Relaxed structures from a DFT study of Cu on Al's site at the antiphase boundary on (112) in NiAl (Pm-3m)

They can include metastable forms and reference structures, such as a clean host or a free molecule. Learned potentials proposed many of the starting structures, and made any amorphous part.

A guest at one site (Al83CuNi84), relaxed in r2SCAN:
168
Lattice="8.1003 0 0 0 9.9208 0 -2.0251 -2.4997 24.6949" pbc="T T T"
Al 2.025 0.844 0.513
Al 6.076 0.843 0.513
Ni 2.025 3.325 0.514
Ni 6.075 3.325 0.516
Al 2.025 5.805 0.51
Al 6.075 5.804 0.511
Ni 2.025 8.286 0.516
Ni 6.075 8.285 0.517
Ni 0 1.673 1.686
Ni 4.05 1.673 1.684
Al 0 4.153 1.682
Al 4.05 4.154 1.682
Ni 0 6.632 1.681
Ni 4.05 6.634 1.683
Al 0 9.114 1.686
Al 4.05 9.115 1.687
Ni 2.024 0.025 2.862
Ni 6.077 0.025 2.861
Al 2.026 2.504 2.855
Al 6.075 2.503 2.856
Ni 2.025 4.985 2.853
Ni 6.075 4.984 2.853
Al 2.025 7.466 2.856
Al 6.076 7.465 2.857
Al 0 0.854 4.036
Al 4.05 0.855 4.032
Ni 0.001 3.332 4.021
Ni 4.05 3.334 4.02
Al 0 5.819 4.025
Al 4.05 5.817 4.029
Ni 0 8.295 4.028
Ni 4.05 8.291 4.03
Ni 2.025 1.693 5.2
Ni 6.076 1.693 5.201
Al 2.026 4.175 5.192
Al 6.075 4.175 5.192
Ni 2.025 6.656 5.2
Ni 6.077 6.656 5.201
Al 2.024 9.134 5.203
Al 6.076 9.134 5.203
Ni 0 0.047 6.4
Ni 4.05 0.045 6.382
Al 0 2.522 6.37
Al 4.05 2.518 6.374
Ni 0 5.016 6.365
Ni 4.05 5.009 6.376
Al 0 7.489 6.38
Al 4.05 7.483 6.386
Al 2.029 0.877 7.544
Al 6.072 0.877 7.544
Ni 2.024 3.359 7.516
Ni 6.077 3.359 7.516
Al 2.025 5.842 7.538
Al 6.075 5.841 7.538
Ni 2.012 8.33 7.539
Ni 6.088 8.329 7.539
Al 4.05 -0.814 8.73
Ni 0 1.696 8.708
Ni 4.05 1.671 8.75
Al 4.05 4.138 8.707
Al 0 4.159 8.699
Ni 0 6.661 8.733
Al 0 -0.772 8.797
Ni 4.05 6.632 8.751
Ni 2.039 0.102 9.846
Ni 6.06 0.1 9.845
Al 2.007 2.587 9.843
Al 6.095 2.585 9.843
Ni 2.02 5.035 9.827
Ni 6.08 5.034 9.826
Al 2.018 7.558 9.864
Al 6.082 7.557 9.864
Al 4.05 0.666 11.024
Al 4.05 5.612 10.992
Al -0.001 5.669 10.982
Cu 0 0.726 11.072
Ni 4.051 3.132 11.08
Ni 0.001 3.236 11.088
Ni -0.001 8.106 11.142
Ni 4.05 8.064 11.099
Ni 2.087 -0.741 12.279
Ni 6.013 -0.74 12.279
Al 1.953 1.735 12.333
Al 6.147 1.736 12.333
Ni 2.045 4.256 12.271
Ni 6.056 4.257 12.271
Al 2.031 6.722 12.387
Al 6.069 6.723 12.388
Al 0 -0.111 13.415
Ni 4.05 2.374 13.485
Al 4.05 4.849 13.533
Al 0 4.851 13.515
Al 4.05 -0.102 13.556
Ni 0 2.425 13.564
Ni 0 7.352 13.556
Ni 4.05 7.378 13.552
Ni 2.009 0.799 14.623
Ni 6.091 0.799 14.623
Al 2.037 3.282 14.647
Al 6.063 3.282 14.647
Ni 2.027 5.755 14.643
Ni 6.073 5.755 14.643
Al 2.021 8.253 14.664
Al 6.079 8.253 14.665
Ni 0 -0.863 15.817
Al 0 1.605 15.834
Al 4.05 1.607 15.82
Ni 0 4.079 15.846
Al 0 6.568 15.842
Al 4.05 6.566 15.844
Ni 4.05 -0.882 15.87
Ni 4.05 4.081 15.857
Al 2.021 -0.035 16.997
Al 6.079 -0.035 16.997
Ni 2.028 2.437 16.998
Ni 6.072 2.437 16.997
Al 2.024 4.922 17.004
Al 6.076 4.922 17.004
Ni 2.024 7.397 17.007
Ni 6.075 7.397 17.007
Al 0 -1.682 18.171
Al 4.05 -1.689 18.188
Ni -0.001 0.796 18.174
Ni 4.05 0.791 18.167
Al 0 3.274 18.179
Al 4.05 3.271 18.183
Ni 0 5.756 18.175
Ni 4.05 5.751 18.185
Al 2.026 1.63 19.346
Al 6.074 1.63 19.346
Ni 2.022 -0.846 19.353
Ni 6.078 -0.846 19.352
Ni 2.024 4.114 19.356
Ni 6.075 4.115 19.356
Al 2.024 6.591 19.351
Al 6.076 6.591 19.351
Al -0.001 -0.016 20.521
Al 4.05 -0.019 20.519
Ni 0 2.463 20.519
Ni 4.05 2.459 20.52
Al 0 4.944 20.522
Al 4.05 4.941 20.525
Ni 0 7.425 20.519
Ni 4.05 7.42 20.523
Al 2.025 -1.668 21.694
Al 6.075 -1.667 21.694
Ni 2.025 0.813 21.692
Ni 6.074 0.813 21.693
Al 2.025 3.292 21.693
Al 6.075 3.292 21.694
Ni 2.025 5.773 21.696
Ni 6.075 5.773 21.695
Ni 0 -0.837 22.863
Ni 4.05 -0.84 22.862
Al 0 1.643 22.864
Al 4.05 1.641 22.865
Ni 0 4.123 22.862
Ni 4.05 4.121 22.864
Al 0 6.604 22.866
Al 4.05 6.602 22.867
Al 2.025 -0.007 24.036
Al 6.075 -0.007 24.036
Ni 2.025 2.473 24.035
Ni 6.075 2.473 24.036
Al 2.025 4.954 24.037
Al 6.075 4.954 24.036
Ni 2.025 7.434 24.037
Ni 6.075 7.434 24.037

A guest at one site (Al83CuNi84), relaxed in r2SCAN:
168
Lattice="8.1003 0 0 0 9.9208 0 -2.0251 -2.4997 24.6949" pbc="T T T"
Al 2.025 0.832 0.51
Al 6.075 0.832 0.51
Ni 2.025 3.313 0.514
Ni 6.075 3.313 0.513
Al 2.025 5.792 0.512
Al 6.075 5.792 0.512
Ni 2.025 8.271 0.514
Ni 6.075 8.273 0.514
Ni 0.001 1.653 1.679
Ni 4.05 1.654 1.679
Al 0 4.134 1.682
Al 4.051 4.135 1.682
Ni 0.001 6.612 1.681
Ni 4.05 6.613 1.681
Al 0.001 9.094 1.682
Al 4.05 9.095 1.681
Al 6.076 2.478 2.849
Ni 2.025 -0.001 2.853
Ni 6.075 -0.004 2.851
Al 2.025 2.477 2.852
Ni 2.025 4.958 2.854
Ni 6.075 4.961 2.855
Al 2.025 7.437 2.853
Al 6.076 7.437 2.853
Al 0.001 0.823 4.02
Al 4.05 0.823 4.02
Ni 0.001 3.299 4.016
Ni 4.05 3.3 4.016
Al 0.001 5.781 4.028
Al 4.05 5.782 4.028
Ni 0.001 8.261 4.019
Ni 4.05 8.261 4.019
Ni 2.026 1.649 5.199
Ni 6.076 1.649 5.186
Al 2.025 4.132 5.19
Al 6.076 4.131 5.189
Ni 2.026 6.614 5.197
Ni 6.076 6.611 5.195
Al 2.025 9.094 5.187
Al 6.075 9.092 5.188
Ni 0.005 0.002 6.364
Ni 4.045 0.002 6.364
Al -0.004 2.473 6.359
Al 4.055 2.473 6.359
Ni 0.001 4.951 6.378
Ni 4.05 4.952 6.378
Al 0.001 7.429 6.366
Al 4.05 7.43 6.366
Al 6.075 0.819 7.524
Ni 2.026 3.305 7.487
Ni 6.076 3.309 7.518
Al 2.025 5.781 7.534
Al 6.075 5.774 7.534
Ni 2.025 8.279 7.505
Ni 6.075 8.258 7.507
Al 2.025 0.844 7.56
Al -0.005 -0.873 8.699
Al 4.056 -0.873 8.699
Ni -0.022 1.614 8.698
Ni 4.072 1.614 8.698
Al 0.036 4.061 8.735
Al 4.015 4.062 8.735
Ni -0.006 6.571 8.727
Ni 4.057 6.571 8.727
Ni 2.025 -0.043 9.813
Ni 6.076 0.012 9.818
Al 6.075 2.521 9.834
Ni 2.025 4.982 9.834
Ni 6.076 4.96 9.819
Al 2.025 7.469 9.821
Al 6.075 7.486 9.84
Cu 2.025 2.487 9.867
Al 0.013 0.694 10.963
Al 4.037 0.694 10.963
Al -0.001 5.639 10.993
Al 4.051 5.639 10.993
Ni -0.032 3.166 11.117
Ni 4.082 3.166 11.118
Ni 0.008 8.114 11.096
Ni 4.042 8.115 11.097
Ni 2.025 -0.601 12.273
Ni 6.075 -0.647 12.273
Al 2.025 1.901 12.29
Ni 6.076 4.327 12.284
Ni 2.025 4.369 12.288
Al 6.075 1.828 12.384
Al 2.026 6.823 12.387
Al 6.075 6.791 12.397
Al -0.003 -0.052 13.524
Al 4.052 -0.051 13.523
Al -0.003 4.906 13.543
Al 4.054 4.906 13.543
Ni 0.007 2.452 13.56
Ni 4.043 2.452 13.561
Ni -0.003 7.421 13.566
Ni 4.053 7.422 13.567
Ni 2.025 0.875 14.602
Ni 6.075 0.85 14.644
Ni 2.025 5.826 14.642
Al 6.075 3.34 14.675
Al 2.025 3.351 14.664
Ni 6.075 5.81 14.654
Al 2.025 8.321 14.67
Al 6.075 8.305 14.677
Al 0.003 1.654 15.846
Al 4.046 1.654 15.846
Ni -0.001 -0.825 15.863
Ni 4.051 -0.825 15.862
Ni 0 4.132 15.871
Ni 4.05 4.132 15.87
Al 0 6.616 15.852
Al 4.05 6.616 15.852
Al 2.025 0.013 17
Al 6.075 0.004 17.012
Ni 2.024 2.485 17.01
Ni 6.075 2.476 17.016
Al 2.025 4.97 17.012
Al 6.075 4.963 17.017
Ni 2.025 7.446 17.009
Ni 6.075 7.435 17.019
Al 0 -1.652 18.19
Al 4.049 -1.652 18.19
Ni 0.001 0.827 18.182
Ni 4.048 0.826 18.182
Al 0 3.306 18.193
Al 4.049 3.306 18.193
Ni -0.001 5.787 18.188
Ni 4.05 5.787 18.188
Ni 2.025 -0.818 19.357
Ni 6.075 -0.822 19.362
Al 2.025 1.658 19.354
Al 6.075 1.654 19.357
Ni 2.025 4.143 19.363
Ni 6.075 4.138 19.365
Al 2.025 6.619 19.355
Al 6.075 6.616 19.359
Al 0 0.001 20.527
Al 4.049 0.001 20.526
Ni 0 2.48 20.527
Ni 4.05 2.48 20.526
Al 0 4.961 20.53
Al 4.05 4.961 20.53
Ni 0 7.44 20.526
Ni 4.05 7.441 20.526
Al 2.025 -1.655 21.696
Al 6.075 -1.657 21.698
Ni 2.025 0.826 21.698
Ni 6.075 0.823 21.699
Al 2.025 3.305 21.698
Al 6.075 3.303 21.699
Ni 2.025 5.786 21.699
Ni 6.075 5.784 21.701
Ni 0.001 -0.835 22.865
Ni 4.05 -0.835 22.863
Al 0 1.645 22.868
Al 4.05 1.646 22.868
Ni 0 4.125 22.866
Ni 4.05 4.126 22.866
Al 0 6.606 22.868
Al 4.05 6.607 22.868
Al 2.025 -0.011 24.036
Al 6.075 -0.012 24.037
Ni 2.025 2.469 24.037
Ni 6.075 2.468 24.038
Al 2.025 4.949 24.038
Al 6.075 4.949 24.038
Ni 2.025 7.43 24.036
Ni 6.075 7.429 24.037

A guest at one site (Al83CuNi84), relaxed in r2SCAN:
168
Lattice="8.1003 0 0 0 9.9208 0 -2.0251 -2.4997 24.6949" pbc="T T T"
Al 2.025 0.843 0.514
Al 6.075 0.844 0.513
Ni 2.024 3.324 0.515
Ni 6.075 3.325 0.516
Al 2.025 5.804 0.513
Al 6.075 5.805 0.512
Ni 2.024 8.285 0.518
Ni 6.076 8.286 0.517
Ni 0 1.669 1.686
Ni 4.05 1.675 1.681
Al 0 4.152 1.685
Al 4.05 4.155 1.683
Ni 0 6.63 1.684
Ni 4.05 6.633 1.683
Al 0 9.11 1.69
Al 4.05 9.115 1.683
Ni 2.024 0.024 2.855
Ni 6.077 0.024 2.855
Al 2.025 2.502 2.856
Al 6.076 2.502 2.856
Ni 2.024 4.984 2.856
Ni 6.076 4.984 2.856
Al 2.023 7.463 2.856
Al 6.078 7.463 2.856
Al 0 0.85 4.036
Al 4.05 0.854 4.023
Ni 0 3.33 4.022
Ni 4.05 3.333 4.017
Al 0 5.815 4.032
Al 4.05 5.817 4.027
Ni 0 8.287 4.042
Ni 4.05 8.291 4.017
Ni 2.027 1.686 5.2
Ni 6.074 1.686 5.2
Al 2.024 4.169 5.191
Al 6.077 4.169 5.191
Ni 2.019 6.654 5.202
Ni 6.082 6.654 5.202
Al 2.027 9.131 5.188
Al 6.074 9.131 5.188
Ni 0.001 0.037 6.372
Ni 4.051 0.048 6.367
Al 0 2.512 6.368
Al 4.05 2.512 6.367
Ni 0 5.007 6.373
Ni 4.05 5.002 6.363
Al 0 7.49 6.42
Al 4.05 7.476 6.367
Al 2.003 0.851 7.54
Al 6.098 0.851 7.54
Ni 2.03 3.343 7.512
Ni 6.071 3.343 7.512
Al 2.029 5.828 7.532
Al 6.071 5.828 7.532
Ni 2.051 8.308 7.499
Ni 6.05 8.308 7.499
Cu 0 -0.856 8.75
Al 4.05 -0.814 8.704
Ni 0.001 1.683 8.731
Ni 4.05 1.68 8.723
Al 0 4.12 8.705
Al 4.05 4.149 8.702
Ni 4.05 6.65 8.74
Ni 0 6.567 8.751
Ni 2.072 0.107 9.821
Ni 6.028 0.106 9.82
Al 2.032 2.597 9.844
Al 6.069 2.596 9.844
Ni 2.038 5.049 9.818
Ni 6.062 5.049 9.817
Al 1.981 7.587 9.829
Al 6.12 7.587 9.829
Al -0.001 0.555 10.917
Al 4.051 0.708 11.002
Al 0 5.556 10.996
Al 4.051 5.665 10.989
Ni 0.001 3.051 11.119
Ni 4.051 3.182 11.102
Ni 4.05 8.123 11.083
Ni 0 8.003 11.175
Ni 2.018 -0.69 12.254
Ni 6.082 -0.69 12.254
Ni 2.001 4.271 12.263
Ni 6.1 4.271 12.262
Al 1.981 1.774 12.367
Al 6.12 1.774 12.367
Al 2.003 6.744 12.368
Al 6.098 6.743 12.368
Al 0 -0.087 13.519
Al 4.05 -0.115 13.52
Ni 4.05 2.382 13.512
Al 4.05 4.843 13.51
Ni 4.05 7.355 13.523
Ni 0 2.443 13.587
Al 0 4.876 13.553
Ni 0 7.386 13.59
Ni 2.027 0.808 14.634
Ni 6.073 0.808 14.634
Ni 2.035 5.769 14.637
Ni 6.065 5.769 14.637
Al 2.035 3.298 14.664
Al 6.065 3.298 14.664
Al 2.031 8.26 14.664
Al 6.069 8.26 14.664
Al 4.05 1.618 15.832
Al 4.05 6.579 15.837
Ni 0 -0.87 15.855
Ni 4.05 -0.865 15.856
Al 0 1.61 15.85
Ni 0 4.084 15.866
Ni 4.05 4.099 15.853
Al 0 6.572 15.855
Al 2.025 -0.028 17.006
Al 6.075 -0.028 17.006
Ni 2.029 2.445 17.009
Ni 6.07 2.445 17.01
Al 2.027 4.932 17.007
Al 6.073 4.932 17.007
Ni 2.029 7.407 17.011
Ni 6.07 7.406 17.012
Al 0 -1.683 18.186
Al 4.05 -1.677 18.187
Ni -0.001 0.794 18.182
Ni 4.05 0.805 18.178
Al 0 3.276 18.19
Al 4.05 3.284 18.185
Ni 0 5.754 18.182
Ni 4.05 5.765 18.183
Ni 2.024 -0.84 19.36
Ni 6.075 -0.841 19.36
Al 2.025 1.636 19.353
Al 6.075 1.635 19.354
Ni 2.025 4.12 19.36
Ni 6.075 4.119 19.361
Al 2.024 6.597 19.354
Al 6.076 6.596 19.354
Al -0.001 -0.015 20.527
Al 4.05 -0.012 20.525
Ni 0 2.464 20.527
Ni 4.05 2.468 20.523
Al 0 4.946 20.527
Al 4.05 4.948 20.527
Ni 0 7.425 20.527
Ni 4.05 7.428 20.524
Al 2.025 -1.664 21.697
Al 6.075 -1.665 21.698
Ni 2.024 0.817 21.697
Ni 6.075 0.816 21.699
Al 2.025 3.296 21.697
Al 6.075 3.296 21.698
Ni 2.024 5.777 21.698
Ni 6.075 5.776 21.698
Ni 0 -0.837 22.867
Ni 4.051 -0.836 22.864
Al 0 1.644 22.869
Al 4.05 1.645 22.868
Ni 0 4.124 22.867
Ni 4.051 4.125 22.865
Al 0 6.604 22.869
Al 4.05 6.605 22.868
Al 2.025 -0.005 24.037
Al 6.075 -0.007 24.039
Ni 2.025 2.475 24.037
Ni 6.075 2.471 24.037
Al 2.025 4.956 24.039
Al 6.075 4.954 24.039
Ni 2.025 7.436 24.036
Ni 6.076 7.434 24.04

A guest at one site (Al83CuNi84), relaxed in r2SCAN:
168
Lattice="8.1003 0 0 0 9.9208 0 -2.0251 -2.4997 24.6949" pbc="T T T"
Cu 2.025 0.835 0.509
Al 6.075 0.836 0.509
Ni 6.075 3.311 0.506
Ni 2.025 3.35 0.509
Al 2.025 5.796 0.509
Al 6.075 5.796 0.509
Ni 2.025 8.243 0.514
Ni 6.075 8.283 0.519
Ni -0.022 1.667 1.688
Ni 4.073 1.668 1.688
Al -0.004 4.144 1.677
Al 4.055 4.144 1.677
Ni -0.001 6.629 1.677
Ni 4.052 6.63 1.677
Al 0.03 9.124 1.66
Al 4.02 9.125 1.659
Ni 6.075 -0.001 2.84
Al 2.026 2.456 2.808
Al 6.076 2.484 2.845
Ni 2.026 4.951 2.848
Ni 6.076 4.97 2.848
Al 2.025 7.437 2.848
Al 6.076 7.449 2.842
Ni 2.025 -0.009 2.875
Al -0.003 0.828 4.017
Al 4.054 0.828 4.017
Ni 0.007 3.301 4.004
Ni 4.044 3.301 4.004
Al 0.001 5.79 4.014
Al 4.05 5.79 4.014
Ni 0 8.269 4.002
Ni 4.051 8.269 4.002
Ni 2.026 1.662 5.177
Ni 6.076 1.661 5.188
Al 2.026 4.137 5.177
Al 6.076 4.139 5.177
Ni 2.026 6.616 5.189
Ni 6.076 6.622 5.185
Al 2.025 9.1 5.18
Al 6.076 9.101 5.179
Ni 0 0.01 6.357
Ni 4.051 0.01 6.356
Al 0.001 2.484 6.358
Al 4.05 2.484 6.358
Ni 0.002 4.97 6.354
Ni 4.05 4.97 6.353
Al 0 7.445 6.356
Al 4.051 7.445 6.356
Al 2.026 0.839 7.519
Al 6.075 0.838 7.523
Ni 2.026 3.321 7.504
Ni 6.076 3.323 7.505
Al 2.026 5.798 7.522
Al 6.076 5.798 7.52
Ni 2.026 8.282 7.505
Ni 6.076 8.279 7.506
Al 0 -0.85 8.699
Al 4.051 -0.849 8.699
Ni 0.001 1.642 8.728
Ni 4.05 1.642 8.728
Al 0.001 4.111 8.699
Al 4.051 4.111 8.698
Ni 0 6.603 8.728
Ni 4.05 6.604 8.728
Ni 2.025 0.037 9.81
Ni 6.075 0.037 9.813
Al 2.026 2.551 9.837
Al 6.076 2.55 9.836
Ni 2.026 5 9.812
Ni 6.076 4.997 9.811
Al 2.025 7.512 9.838
Al 6.075 7.511 9.838
Al 0.001 0.666 10.987
Al 4.049 0.666 10.987
Al 0 5.626 10.988
Al 4.051 5.626 10.988
Ni 0 3.134 11.104
Ni 4.051 3.135 11.104
Ni 0 8.096 11.104
Ni 4.051 8.096 11.105
Ni 2.025 -0.654 12.272
Ni 6.075 -0.654 12.272
Ni 2.025 4.306 12.271
Ni 6.075 4.307 12.271
Al 2.025 1.815 12.388
Al 6.075 1.816 12.387
Al 2.025 6.776 12.388
Al 6.076 6.776 12.389
Al 0 -0.07 13.538
Al 4.05 -0.071 13.538
Al 0 4.891 13.538
Al 4.05 4.89 13.539
Ni 0 2.443 13.565
Ni 4.05 2.443 13.564
Ni 0 7.404 13.565
Ni 4.05 7.403 13.564
Ni 2.025 0.838 14.647
Ni 6.075 0.838 14.647
Ni 2.025 5.799 14.648
Ni 6.075 5.799 14.648
Al 2.025 3.33 14.677
Al 6.075 3.33 14.677
Al 2.025 8.29 14.677
Al 6.075 8.29 14.677
Ni 0 -0.841 15.871
Ni 4.05 -0.841 15.869
Al 0 1.642 15.854
Al 4.05 1.642 15.853
Ni 0 4.118 15.87
Ni 4.05 4.12 15.87
Al 0 6.602 15.854
Al 4.05 6.603 15.854
Al 2.025 -0.004 17.017
Al 6.074 -0.005 17.017
Ni 2.024 2.469 17.021
Ni 6.075 2.469 17.021
Al 2.024 4.956 17.017
Al 6.075 4.956 17.017
Ni 2.024 7.43 17.022
Ni 6.076 7.43 17.021
Al -0.001 -1.661 18.199
Al 4.05 -1.66 18.196
Ni -0.001 0.819 18.191
Ni 4.049 0.822 18.19
Al -0.001 3.3 18.196
Al 4.05 3.3 18.198
Ni -0.001 5.78 18.192
Ni 4.05 5.778 18.191
Ni 2.025 -0.824 19.366
Ni 6.075 -0.824 19.366
Al 2.025 1.651 19.364
Al 6.075 1.651 19.364
Ni 2.024 4.137 19.369
Ni 6.076 4.137 19.369
Al 2.024 6.613 19.363
Al 6.076 6.613 19.363
Al 0 0 20.533
Al 4.05 -0.002 20.534
Ni 0 2.482 20.528
Ni 4.05 2.477 20.531
Al -0.001 4.963 20.537
Al 4.05 4.96 20.536
Ni 0 7.437 20.54
Ni 4.05 7.437 20.528
Al 2.028 -1.656 21.699
Al 6.071 -1.656 21.699
Ni 2.025 0.821 21.709
Ni 6.075 0.82 21.71
Al 2.024 3.303 21.703
Al 6.076 3.303 21.703
Ni 2.018 5.789 21.707
Ni 6.081 5.789 21.708
Ni 0 -0.821 22.84
Ni 4.05 -0.829 22.874
Al 4.05 1.642 22.873
Al 0 1.654 22.867
Ni 0 4.141 22.867
Ni 4.05 4.121 22.866
Al 0 6.634 22.907
Al 4.05 6.606 22.87
Ni 2.026 2.461 24.037
Ni 6.074 2.461 24.036
Al 2.029 4.948 24.038
Al 6.071 4.947 24.038
Ni 2.048 7.424 24.024
Ni 6.052 7.423 24.024
Al 1.995 -0.033 24.054
Al 6.105 -0.033 24.054

A guest at one site (Al83CuNi84), relaxed in r2SCAN:
168
Lattice="8.1003 0 0 0 9.9208 0 -2.0251 -2.4997 24.6949" pbc="T T T"
Al 2.055 0.86 0.491
Al 6.046 0.86 0.49
Ni 2.003 3.325 0.523
Ni 6.098 3.325 0.523
Al 2.021 5.8 0.507
Al 6.08 5.8 0.507
Ni 2.024 8.287 0.512
Ni 6.076 8.287 0.512
Al 4.05 4.112 1.639
Ni 4.051 1.645 1.703
Ni 0 1.653 1.668
Al 0 4.139 1.676
Ni 0.001 6.624 1.677
Ni 4.051 6.605 1.676
Al 0 9.105 1.673
Al 4.05 9.093 1.679
Ni 2.025 0.007 2.839
Ni 6.076 0.007 2.839
Al 2.022 2.482 2.846
Al 6.079 2.482 2.846
Ni 2.032 4.959 2.841
Ni 6.069 4.96 2.841
Al 2.026 7.443 2.843
Al 6.075 7.444 2.843
Al 0 0.83 4.014
Al 4.05 0.828 4.014
Ni 0.001 3.307 4.012
Ni 4.051 3.307 3.999
Al 0.001 5.789 4.012
Al 4.051 5.786 4.012
Ni 0.001 8.267 4.008
Ni 4.051 8.261 4.012
Ni 2.025 1.66 5.187
Ni 6.076 1.66 5.187
Al 2.027 4.14 5.179
Al 6.075 4.141 5.179
Ni 2.027 6.62 5.185
Ni 6.075 6.62 5.185
Al 2.025 9.102 5.177
Al 6.076 9.102 5.177
Ni 0.001 0.009 6.355
Ni 4.051 0.012 6.354
Al 0 2.485 6.36
Al 4.051 2.486 6.357
Ni 0.001 4.973 6.354
Ni 4.051 4.971 6.354
Al 0 7.445 6.358
Al 4.051 7.445 6.36
Al 2.025 0.839 7.523
Al 6.076 0.839 7.522
Ni 2.026 3.321 7.506
Ni 6.075 3.322 7.506
Al 2.025 5.799 7.522
Al 6.076 5.799 7.522
Ni 2.026 8.283 7.506
Ni 6.076 8.283 7.506
Al 0 -0.849 8.699
Al 4.051 -0.848 8.699
Ni 0 1.643 8.73
Ni 4.05 1.643 8.728
Al 0 4.112 8.699
Al 4.051 4.112 8.699
Ni 0 6.603 8.729
Ni 4.051 6.604 8.729
Ni 2.025 0.038 9.812
Ni 6.076 0.039 9.812
Al 2.025 2.551 9.838
Al 6.076 2.552 9.838
Ni 2.025 4.998 9.812
Ni 6.075 4.999 9.813
Al 2.025 7.511 9.838
Al 6.076 7.513 9.838
Al 0 0.666 10.989
Al 4.05 0.666 10.988
Al 0 5.626 10.988
Al 4.05 5.626 10.988
Ni 0.001 3.136 11.105
Ni 4.05 3.135 11.104
Ni 0.001 8.096 11.105
Ni 4.049 8.095 11.104
Ni 2.025 -0.653 12.273
Ni 6.074 -0.655 12.271
Ni 2.026 4.307 12.273
Ni 6.074 4.306 12.272
Al 2.025 1.816 12.388
Al 6.075 1.815 12.388
Al 2.025 6.776 12.389
Al 6.075 6.776 12.388
Al -0.001 -0.071 13.539
Al 4.05 -0.07 13.539
Al -0.001 4.889 13.539
Al 4.05 4.891 13.539
Ni 0 2.442 13.565
Ni 4.05 2.444 13.565
Ni 0 7.403 13.564
Ni 4.05 7.404 13.565
Ni 2.025 0.838 14.649
Ni 6.075 0.838 14.647
Ni 2.025 5.798 14.648
Ni 6.075 5.799 14.648
Al 2.025 3.33 14.678
Al 6.075 3.33 14.677
Al 2.025 8.29 14.678
Al 6.075 8.29 14.678
Ni 0 -0.841 15.871
Ni 4.049 -0.84 15.871
Al -0.001 1.642 15.854
Al 4.05 1.642 15.854
Ni 0 4.119 15.871
Ni 4.049 4.119 15.871
Al 0 6.603 15.854
Al 4.05 6.603 15.854
Al 2.025 -0.005 17.02
Al 6.075 -0.004 17.017
Ni 2.024 2.469 17.022
Ni 6.075 2.472 17.021
Al 2.024 4.957 17.017
Al 6.075 4.957 17.019
Ni 2.024 7.431 17.023
Ni 6.075 7.429 17.022
Al 0 -1.659 18.198
Al 4.049 -1.659 18.198
Ni -0.001 0.821 18.19
Ni 4.05 0.821 18.189
Al -0.001 3.3 18.199
Al 4.05 3.3 18.199
Ni 0 5.781 18.192
Ni 4.049 5.782 18.191
Ni 2.024 -0.826 19.378
Ni 6.075 -0.826 19.365
Al 2.025 1.653 19.363
Al 6.075 1.651 19.363
Ni 2.025 4.141 19.365
Ni 6.075 4.135 19.369
Al 2.025 6.616 19.365
Al 6.075 6.613 19.365
Al -0.004 -0.001 20.531
Al 4.053 -0.001 20.53
Ni 0 2.474 20.538
Ni 4.05 2.474 20.538
Al 0 4.958 20.534
Al 4.049 4.959 20.534
Ni 0.006 7.442 20.536
Ni 4.043 7.443 20.536
Al 6.075 -1.658 21.701
Al 2.025 -1.631 21.738
Ni 2.024 0.836 21.674
Ni 6.075 0.828 21.708
Al 2.025 3.309 21.697
Al 6.075 3.297 21.704
Ni 2.024 5.797 21.701
Ni 6.075 5.778 21.7
Ni -0.022 -0.844 22.854
Ni 4.072 -0.844 22.854
Al 0.029 1.621 22.886
Al 4.021 1.621 22.886
Ni -0.001 4.115 22.865
Ni 4.052 4.115 22.865
Al -0.004 6.601 22.87
Al 4.054 6.602 22.869
Cu 2.025 -0.009 24.036
Al 6.075 -0.009 24.036
Ni 2.025 2.504 24.033
Ni 6.075 2.465 24.029
Al 2.025 4.951 24.036
Al 6.075 4.951 24.036
Ni 2.025 7.398 24.038
Ni 6.075 7.437 24.042
